Relaxed structures: WSi

In WSi, every Si atom was replaced by C, Ge or As. Each began in the structure of WSi, and the atoms and the lattice relaxed within its symmetry.

WSi (P4/nmm), relaxed in r2SCAN (VASP):
{"group": "P4/nmm", "origin": 2, "cell": {"a": 3.17, "c": 5.581}, "sites": [["Si", "2c", 0.25, 0.25, 0.3753], ["W", "2c", 0.25, 0.25, 0.8493]]}

WSi (P4/nmm), relaxed in PBEsol (GPAW):
{"group": "P4/nmm", "origin": 2, "cell": {"a": 3.159, "c": 5.588}, "sites": [["Si", "2c", 0.25, 0.25, 0.3748], ["W", "2c", 0.25, 0.25, 0.8503]]}

WSi (P4/nmm), relaxed in rVV10 (VASP):
{"group": "P4/nmm", "origin": 2, "cell": {"a": 3.2, "c": 5.668}, "sites": [["Si", "2c", 0.25, 0.25, 0.3755], ["W", "2c", 0.25, 0.25, 0.8486]]}

WSi (P4/nmm), relaxed in r2SCAN-L (VASP):
{"group": "P4/nmm", "origin": 2, "cell": {"a": 3.179, "c": 5.591}, "sites": [["Si", "2c", 0.25, 0.25, 0.375], ["W", "2c", 0.25, 0.25, 0.8487]]}

WC (P4/nmm), relaxed in r2SCAN (VASP):
{"group": "P4/nmm", "origin": 2, "cell": {"a": 3.044, "c": 4.521}, "sites": [["C", "2c", 0.25, 0.25, 0.2775], ["W", "2c", 0.25, 0.25, 0.7838]]}

WC (P4/nmm), relaxed in PBEsol (GPAW):
{"group": "P4/nmm", "origin": 2, "cell": {"a": 3.041, "c": 4.441}, "sites": [["C", "2c", 0.25, 0.25, 0.2752], ["W", "2c", 0.25, 0.25, 0.7785]]}

WC (P4/nmm), relaxed in rVV10 (VASP):
{"group": "P4/nmm", "origin": 2, "cell": {"a": 3.076, "c": 4.573}, "sites": [["C", "2c", 0.25, 0.25, 0.2794], ["W", "2c", 0.25, 0.25, 0.784]]}

WC (P4/nmm), relaxed in r2SCAN-L (VASP):
{"group": "P4/nmm", "origin": 2, "cell": {"a": 3.045, "c": 4.558}, "sites": [["C", "2c", 0.25, 0.25, 0.2813], ["W", "2c", 0.25, 0.25, 0.7856]]}

WGe (P4/nmm), relaxed in r2SCAN (VASP):
{"group": "P4/nmm", "origin": 2, "cell": {"a": 3.253, "c": 5.758}, "sites": [["Ge", "2c", 0.25, 0.25, 0.3635], ["W", "2c", 0.25, 0.25, 0.8577]]}

WGe (P4/nmm), relaxed in PBEsol (GPAW):
{"group": "P4/nmm", "origin": 2, "cell": {"a": 3.233, "c": 5.764}, "sites": [["Ge", "2c", 0.25, 0.25, 0.364], ["W", "2c", 0.25, 0.25, 0.8585]]}

WGe (P4/nmm), relaxed in rVV10 (VASP):
{"group": "P4/nmm", "origin": 2, "cell": {"a": 3.291, "c": 5.904}, "sites": [["Ge", "2c", 0.25, 0.25, 0.3616], ["W", "2c", 0.25, 0.25, 0.8596]]}

WGe (P4/nmm), relaxed in r2SCAN-L (VASP):
{"group": "P4/nmm", "origin": 2, "cell": {"a": 3.266, "c": 5.792}, "sites": [["Ge", "2c", 0.25, 0.25, 0.3623], ["W", "2c", 0.25, 0.25, 0.8581]]}

WAs (P4/nmm), relaxed in r2SCAN (VASP):
{"group": "P4/nmm", "origin": 2, "cell": {"a": 3.27, "c": 5.879}, "sites": [["As", "2c", 0.25, 0.25, 0.3473], ["W", "2c", 0.25, 0.25, 0.8405]]}

WAs (P4/nmm), relaxed in PBEsol (GPAW):
{"group": "P4/nmm", "origin": 2, "cell": {"a": 3.246, "c": 5.864}, "sites": [["As", "2c", 0.25, 0.25, 0.3509], ["W", "2c", 0.25, 0.25, 0.8416]]}

WAs (P4/nmm), relaxed in rVV10 (VASP):
{"group": "P4/nmm", "origin": 2, "cell": {"a": 3.299, "c": 6.176}, "sites": [["As", "2c", 0.25, 0.25, 0.3401], ["W", "2c", 0.25, 0.25, 0.8512]]}

WAs (P4/nmm), relaxed in r2SCAN-L (VASP):
{"group": "P4/nmm", "origin": 2, "cell": {"a": 3.281, "c": 5.948}, "sites": [["As", "2c", 0.25, 0.25, 0.344], ["W", "2c", 0.25, 0.25, 0.8433]]}

WAs (P4/nmm), held on the lattice of WSi, relaxed in r2SCAN (VASP):
{"group": "P4/nmm", "origin": 2, "cell": {"a": 3.17, "c": 5.581}, "sites": [["As", "2c", 0.25, 0.25, 0.3573], ["W", "2c", 0.25, 0.25, 0.8379]]}

WAs (P4/nmm), held on the lattice of WSi, relaxed in PBEsol (GPAW):
{"group": "P4/nmm", "origin": 2, "cell": {"a": 3.159, "c": 5.588}, "sites": [["As", "2c", 0.25, 0.25, 0.3586], ["W", "2c", 0.25, 0.25, 0.8398]]}

WAs (P4/nmm), held on the lattice of WSi, relaxed in rVV10 (VASP):
{"group": "P4/nmm", "origin": 2, "cell": {"a": 3.2, "c": 5.668}, "sites": [["As", "2c", 0.25, 0.25, 0.3574], ["W", "2c", 0.25, 0.25, 0.8414]]}

WAs (P4/nmm), held on the lattice of WSi, relaxed in r2SCAN-L (VASP):
{"group": "P4/nmm", "origin": 2, "cell": {"a": 3.179, "c": 5.592}, "sites": [["As", "2c", 0.25, 0.25, 0.3567], ["W", "2c", 0.25, 0.25, 0.8387]]}
